Relaxed structures: I-42d CuBSe2(101) on R-3m SrCN2(01-12)

3 cells of CuBSe2(101) on 4 of SrCN2(01-12), with [13-1] along [4-1-3-1]; the film is strained by +0.7% and −0.1% in the plane and −0.1% along its normal. The learned potential PET-MAD placed the film on the substrate, for up to three pairs of terminations. DFT then relaxed up to 6 Å on each side of the interface, with the rest of the substrate held and the rest of the film rigid, and the same atoms of each slab alone.

The strained slab of I-42d CuBSe2(101) alone (24 B, 24 Cu and 48 Se atoms), relaxed in r2SCAN+rVV10:
96
Lattice="7.9044 5.533 0 -7.9044 5.533 0 0 0 30.24" pbc="T T F"
Se -0.353 3.69 6.538
Se 4.916 3.69 6.538
Se 2.282 9.224 6.537
Se -0.131 0.409 7.213
Se -2.767 5.943 7.212
Se 2.504 5.943 7.213
B 0.649 2.243 7.457
B -1.987 7.776 7.458
B 3.284 7.777 7.457
B -1.679 4.341 7.945
B 3.59 4.34 7.945
B 0.956 9.873 7.945
Se -2.918 2.619 8.343
Se 2.352 2.619 8.343
Se -0.283 8.152 8.343
Cu -4.261 6.309 9.043
Cu 1.009 6.309 9.043
Cu 6.278 6.309 9.043
Se -5.889 4.695 9.688
Se -0.619 4.695 9.687
Se 4.651 4.695 9.688
Cu 0.936 2.957 10.199
Cu -1.699 8.489 10.2
Cu 3.571 8.49 10.199
Se -0.374 1.143 11.029
Se -3.009 6.676 11.029
Se 2.261 6.677 11.029
B -6.958 5.108 11.406
B -1.688 5.108 11.406
B 3.581 5.108 11.406
Se -2.773 3.402 11.973
Se 2.497 3.402 11.973
Se -0.138 8.935 11.973
B -1.701 1.7 12.552
B -4.336 7.233 12.552
B 0.934 7.233 12.552
Se -5.651 5.651 12.921
Se -0.381 5.651 12.921
Se 4.888 5.651 12.921
Cu -4.337 3.831 13.705
Cu 0.933 3.831 13.705
Cu -1.702 9.364 13.705
Se -0.62 2.13 14.284
Se -3.255 7.663 14.284
Se 2.014 7.663 14.284
Cu -6.978 5.958 14.864
Cu -1.709 5.958 14.864
Cu 3.561 5.958 14.864
Se -3.015 4.139 15.65
Se 2.254 4.139 15.65
Se -0.381 9.672 15.65
B -1.7 2.556 16.017
B 3.569 2.556 16.017
B 0.935 8.089 16.017
Se -5.408 6.388 16.593
Se -0.138 6.388 16.593
Se 5.132 6.388 16.593
B -4.336 4.686 17.172
B 0.934 4.686 17.172
B 6.204 4.686 17.172
Se -0.381 3.104 17.541
Se -3.016 8.637 17.541
Se 2.253 8.637 17.541
Cu 0.933 1.284 18.325
Cu -1.702 6.817 18.325
Cu 3.567 6.817 18.325
Se -3.258 5.12 18.898
Se 2.011 5.12 18.898
Se 7.281 5.12 18.898
Cu -1.706 3.428 19.475
Cu 3.563 3.428 19.475
Cu 0.929 8.961 19.475
Se 2.268 1.609 20.259
Se -0.367 7.142 20.259
Se 4.902 7.142 20.259
B -4.339 5.555 20.625
B 0.931 5.555 20.625
B 6.2 5.555 20.625
Se -5.41 3.847 21.195
Se -0.141 3.847 21.195
Se 5.129 3.847 21.195
B 0.988 2.173 21.818
B -1.646 7.706 21.818
B 3.623 7.706 21.818
Se -0.311 0.52 22.124
Se -2.946 6.053 22.124
Se 2.324 6.053 22.124
Cu -1.963 3.957 22.661
Cu 3.306 3.957 22.661
Cu 0.672 9.49 22.661
Cu -1.788 1.541 23.444
Cu -4.423 7.074 23.444
Cu 0.847 7.074 23.444
Se -3.659 2.68 23.714
Se 1.611 2.68 23.714
Se -1.024 8.213 23.714

The interface (24 B, 24 C, 24 Cu, 48 N, 48 Se and 24 Sr atoms), relaxed in r2SCAN+rVV10:
192
Lattice="7.9044 5.533 0 -7.9044 5.533 0 0 0 50.4" pbc="T T F"
N 0.002 2.302 7.379
N -3.95 7.835 7.379
N 0.002 7.835 7.379
N 3.954 7.835 7.379
C 0.003 1.136 7.732
C -3.95 6.669 7.732
C 0.003 6.669 7.732
C 3.955 6.669 7.732
Sr -1.973 3.843 7.776
Sr 1.979 3.843 7.776
Sr -1.973 9.376 7.776
Sr 1.979 9.376 7.776
N -3.949 5.491 8.115
N 0.003 5.491 8.115
N 3.956 5.491 8.115
N 0.003 11.024 8.115
N -1.977 3.756 10.34
N 1.975 3.756 10.34
N -1.977 9.289 10.34
N 1.975 9.289 10.34
C -1.977 2.625 10.815
C 1.975 2.625 10.815
Sr -3.952 5.396 10.776
Sr 0.001 5.396 10.776
Sr 3.953 5.396 10.776
C -1.977 8.158 10.815
C 1.975 8.158 10.815
Sr 0.001 10.929 10.776
N -1.977 1.496 11.295
N 1.976 1.496 11.295
N -1.977 7.029 11.295
N 1.976 7.029 11.295
N -3.952 5.188 13.409
N 0 5.188 13.409
N 3.952 5.188 13.409
N 0 10.721 13.409
C -3.952 4.065 13.917
C 0 4.065 13.917
C 3.952 4.065 13.917
Sr -5.928 6.832 13.917
Sr -1.976 6.832 13.917
Sr 1.976 6.832 13.917
Sr 5.928 6.832 13.917
C 0 9.598 13.917
N -3.952 2.942 14.425
N 0 2.942 14.425
N 3.952 2.942 14.425
N 0 8.475 14.425
N -5.928 6.599 16.527
N -1.976 6.599 16.527
N 1.976 6.599 16.527
N 5.928 6.599 16.527
Sr 0 2.71 17.035
C -5.928 5.477 17.035
C -1.976 5.477 17.035
C 1.976 5.476 17.035
C 5.928 5.476 17.035
Sr -3.952 8.243 17.035
Sr 0 8.243 17.035
Sr 3.952 8.243 17.035
N -5.928 4.354 17.543
N -1.976 4.354 17.543
N 1.976 4.354 17.543
N 5.928 4.354 17.543
N 0.014 2.513 19.647
N -3.939 8.056 19.649
N -0.027 8.035 19.664
N 3.969 8.025 19.653
Sr -1.958 4.196 20.117
C -3.956 6.927 20.138
Sr 1.966 9.686 20.136
C 0.018 1.411 20.194
Sr 1.998 4.179 20.154
Sr 5.918 4.2 20.185
C 0.011 6.923 20.191
C 3.944 6.947 20.246
N -3.975 5.795 20.62
N 0.022 0.305 20.737
N 0.05 5.806 20.709
N 3.921 5.863 20.833
N 1.994 3.838 22.705
N -1.943 3.866 22.66
N 2.006 9.448 22.685
N -2.016 9.514 22.729
C -1.986 8.314 23.036
C 2.071 2.742 23.24
C -1.951 2.764 23.184
Sr -3.901 5.548 23.226
Sr 0.017 0.026 23.326
Sr -0.013 5.524 23.33
N -1.953 7.132 23.335
C 1.894 8.383 23.28
Sr 3.938 5.545 23.431
N -1.959 1.65 23.731
N 2.142 1.646 23.821
N 1.793 7.3 23.882
Cu 0.773 8.11 25.43
Cu 2.862 2.216 25.616
Cu -2.049 2.298 25.611
Se -0.973 9.573 25.913
Se -3.641 4.006 25.968
Se 1.563 4.211 25.976
Cu -7.449 5.606 26.93
Cu -2.227 5.621 26.923
Cu 3.064 5.66 27.023
Se -3.34 7.66 27.302
Se -0.598 2.125 27.413
Se 1.991 7.684 27.437
B -1.869 9.197 27.697
B -4.505 3.679 27.773
B 0.74 3.745 27.762
Se -5.615 5.397 28.304
Se -0.395 5.424 28.319
Se 4.955 5.395 28.263
B -1.935 1.582 28.913
B -4.604 7.125 28.887
B 0.662 7.12 28.925
Se -3.255 3.13 29.321
Se 1.996 3.159 29.307
Se -0.67 8.661 29.293
Cu -1.955 4.98 30.029
Cu 3.357 4.983 29.983
Cu 0.69 10.489 29.999
Se -0.876 1.104 30.637
Se 1.747 6.642 30.635
Se -3.526 6.656 30.619
Cu 0.649 2.817 31.205
Cu -1.986 8.35 31.205
Cu 3.284 8.35 31.205
Se -5.927 4.636 31.991
Se -0.658 4.636 31.991
Se 4.612 4.636 31.991
B -4.612 6.219 32.358
B 0.658 6.219 32.358
B 5.927 6.219 32.358
Se -3.05 2.387 32.934
Se 2.22 2.387 32.934
Se -0.415 7.92 32.934
B -1.978 4.089 33.513
B 3.292 4.089 33.513
B 0.657 9.622 33.513
Se -3.293 5.671 33.882
Se 1.976 5.671 33.882
Se 7.246 5.671 33.882
Cu 0.656 1.958 34.666
Cu -1.979 7.491 34.666
Cu 3.29 7.491 34.666
Se -0.897 3.659 35.245
Se 4.372 3.659 35.245
Se 1.737 9.192 35.245
Cu -4.62 5.364 35.825
Cu 0.649 5.364 35.825
Cu 5.919 5.364 35.825
Se 1.977 1.65 36.611
Se -0.658 7.183 36.611
Se 4.612 7.183 36.611
B -1.977 3.233 36.978
B 3.292 3.233 36.978
B 0.658 8.766 36.978
Se -3.05 4.934 37.554
Se 2.22 4.934 37.554
Se -0.415 10.467 37.554
B 0.662 1.109 38.121
B -1.972 6.642 38.121
B 3.297 6.642 38.121
Se -0.657 2.675 38.501
Se -3.292 8.208 38.501
Se 1.977 8.208 38.501
Cu -4.627 4.495 39.302
Cu 0.643 4.495 39.302
Cu 5.912 4.495 39.302
Se -6.174 6.223 39.844
Se -0.905 6.223 39.844
Se 4.365 6.223 39.844
Cu -1.92 2.299 40.477
Cu -4.555 7.832 40.477
Cu 0.715 7.832 40.477
Se -3.218 4.146 41.187
Se 2.052 4.146 41.187
Se -0.583 9.679 41.187
B -7.239 5.871 41.593
B -1.969 5.871 41.593
B 3.3 5.871 41.593
B -4.901 3.773 42.122
B 0.369 3.773 42.122
B -2.266 9.306 42.122
Se -0.429 1.946 42.321
Se -3.064 7.479 42.321
Se 2.206 7.479 42.321
Se -5.9 5.24 43.007
Se -0.63 5.24 43.007
Se 4.639 5.24 43.007

The strained slab of I-42d CuBSe2(101) alone (24 B, 24 Cu and 48 Se atoms), relaxed in r2SCAN+rVV10:
96
Lattice="7.9044 5.533 0 -7.9044 5.533 0 0 0 30.24" pbc="T T F"
Se -3.921 4.245 6.528
Se 1.349 4.245 6.527
Se -1.286 9.778 6.528
Cu -2.046 3.108 6.781
Cu 3.224 3.108 6.781
Cu 0.589 8.641 6.781
Cu -7.486 5.543 7.566
Cu -2.216 5.542 7.566
Cu 3.053 5.542 7.566
Se -0.57 2.111 8.124
Se -3.204 7.644 8.124
Se 2.065 7.644 8.124
B -4.529 3.748 8.429
B 0.741 3.748 8.429
B -1.894 9.28 8.429
Se -5.665 5.431 9.024
Se -0.396 5.431 9.024
Se 4.874 5.431 9.024
B -1.973 1.603 9.615
B -4.608 7.136 9.615
B 0.662 7.136 9.615
Se -3.265 3.188 9.991
Se 2.005 3.188 9.991
Se -0.63 8.721 9.991
Cu -1.953 5.012 10.748
Cu 3.316 5.012 10.748
Cu 0.681 10.545 10.748
Se -0.888 1.156 11.34
Se -3.522 6.689 11.34
Se 1.747 6.689 11.34
Cu 0.662 2.858 11.915
Cu -1.973 8.391 11.915
Cu 3.297 8.391 11.915
Se -5.914 4.677 12.7
Se -0.645 4.677 12.7
Se 4.625 4.677 12.7
B -4.599 6.26 13.068
B 0.67 6.26 13.068
B 5.94 6.26 13.068
Se -3.037 2.428 13.643
Se 2.233 2.428 13.643
Se -0.402 7.961 13.643
B -1.965 4.13 14.222
B 3.305 4.13 14.222
B 0.67 9.663 14.222
Se -3.28 5.712 14.591
Se 1.989 5.712 14.591
Se 7.259 5.712 14.591
Cu 0.668 1.999 15.375
Cu -1.966 7.532 15.375
Cu 3.303 7.532 15.375
Se -0.885 3.701 15.955
Se 4.385 3.701 15.955
Se 1.75 9.234 15.955
Cu -4.608 5.406 16.535
Cu 0.662 5.406 16.535
Cu 5.932 5.406 16.535
Se 1.99 1.692 17.32
Se -0.645 7.225 17.32
Se 4.625 7.225 17.32
B -1.964 3.275 17.688
B 3.305 3.275 17.688
B 0.67 8.808 17.688
Se -3.037 4.976 18.263
Se 2.233 4.976 18.263
Se -0.402 10.509 18.263
B 0.675 1.15 18.83
B -1.96 6.683 18.83
B 3.31 6.683 18.83
Se -0.645 2.716 19.21
Se -3.279 8.249 19.21
Se 1.99 8.249 19.21
Cu -4.614 4.537 20.012
Cu 0.656 4.537 20.012
Cu 5.925 4.537 20.012
Se -6.161 6.265 20.554
Se -0.892 6.265 20.554
Se 4.378 6.265 20.554
Cu -1.907 2.341 21.187
Cu -4.542 7.874 21.187
Cu 0.728 7.874 21.187
Se -3.205 4.188 21.897
Se 2.064 4.188 21.897
Se -0.57 9.721 21.897
B -7.226 5.913 22.302
B -1.957 5.913 22.302
B 3.313 5.913 22.302
B -4.888 3.814 22.832
B 0.382 3.814 22.832
B -2.253 9.347 22.832
Se -0.416 1.988 23.03
Se -3.051 7.521 23.03
Se 2.218 7.521 23.03
Se -5.887 5.281 23.717
Se -0.617 5.281 23.717
Se 4.652 5.281 23.717
